Relaxed point defects in Sc2Co3Ge5 (Cmc21)

Each is one defect in a periodic cell, named by the atoms that it adds and removes. Nearby atoms may have rearranged, and its site needn't be the most stable one. Unless it was free, the lattice is the bulk crystal's, which may come from another functional.

Ni in place of one Co atom (Co23Ge40NiSc16), relaxed in PBEsol:
80
Lattice="7.8108 0 6.3812 -7.8108 0 6.3812 -13.6688 -11.6223 0" pbc="T T T"
Ge -9.758 -6.844 1.399
Co -1.951 -1.203 1.403
Co -9.757 -9.155 1.686
Ge -7.809 -4.901 1.848
Ge -3.907 -4.899 1.85
Ge -11.701 -10.545 2.141
Co -9.764 -5.141 3.202
Co -5.859 -5.142 3.205
Sc -3.913 -0.537 3.2
Sc -0.001 -0.528 3.202
Sc -11.717 -7.588 3.272
Sc -7.81 -7.587 3.278
Ge -5.86 -2.748 3.272
Ge -1.952 -2.742 3.272
Ge -9.764 -9.384 4.039
Ge -13.669 -9.373 4.072
Co -15.619 -10.417 4.589
Co -11.72 -10.417 4.589
Co -7.809 -10.416 4.597
Ge -7.811 -4.779 4.592
Ge -3.906 -4.781 4.592
Ge -0.001 -4.773 4.588
Co -7.812 -2.466 4.88
Co -3.905 -2.47 4.878
Co -0.002 -2.463 4.877
Ge -13.669 -6.713 5.037
Ge -9.765 -6.723 5.039
Ge -5.858 -6.726 5.04
Ge -1.951 -6.722 5.038
Ge -5.855 -1.088 5.333
Ge -1.954 -1.083 5.333
Ge 1.954 -1.083 5.334
Sc -17.568 -11.093 6.389
Sc -13.668 -11.097 6.393
Sc -9.768 -11.093 6.388
Sc -5.857 -11.102 6.377
Ge -7.855 -8.877 6.448
Ge -3.861 -8.879 6.448
Co -11.719 -6.482 6.391
Co -7.808 -6.485 6.398
Co -3.907 -6.487 6.399
Co 0.004 -6.482 6.39
Ge -15.627 -8.88 6.463
Ge -11.711 -8.88 6.464
Sc -9.764 -4.039 6.47
Sc -5.858 -4.028 6.467
Sc -1.954 -4.039 6.469
Sc 1.954 -4.034 6.468
Ge -7.812 -2.243 7.236
Ge -3.906 -2.239 7.234
Ge 0 -2.243 7.233
Ge 3.908 -2.239 7.234
Ge -13.669 -6.846 7.78
Ge -9.768 -6.843 7.78
Ge -5.858 -6.822 7.776
Co -5.86 -1.204 7.784
Co -1.952 -1.208 7.786
Co 1.953 -1.21 7.787
Co -13.669 -9.156 8.068
Co -9.769 -9.154 8.067
Ni -5.858 -9.143 8.075
Ge -7.813 -4.893 8.23
Ge -3.904 -4.893 8.23
Ge -15.62 -10.539 8.525
Ge -11.718 -10.539 8.525
Ge -7.826 -10.544 8.522
Co -9.763 -5.139 9.583
Co -5.859 -5.138 9.582
Sc -3.899 -0.537 9.581
Sc 0 -0.535 9.576
Sc -11.716 -7.587 9.659
Sc -7.81 -7.588 9.653
Ge -5.86 -2.741 9.655
Ge -1.95 -2.746 9.654
Ge -13.668 -9.383 10.423
Ge -9.763 -9.384 10.421
Co -11.718 -10.418 10.979
Ge -3.905 -4.775 10.969
Co -3.904 -2.466 11.26
Ge -1.954 -1.085 11.715
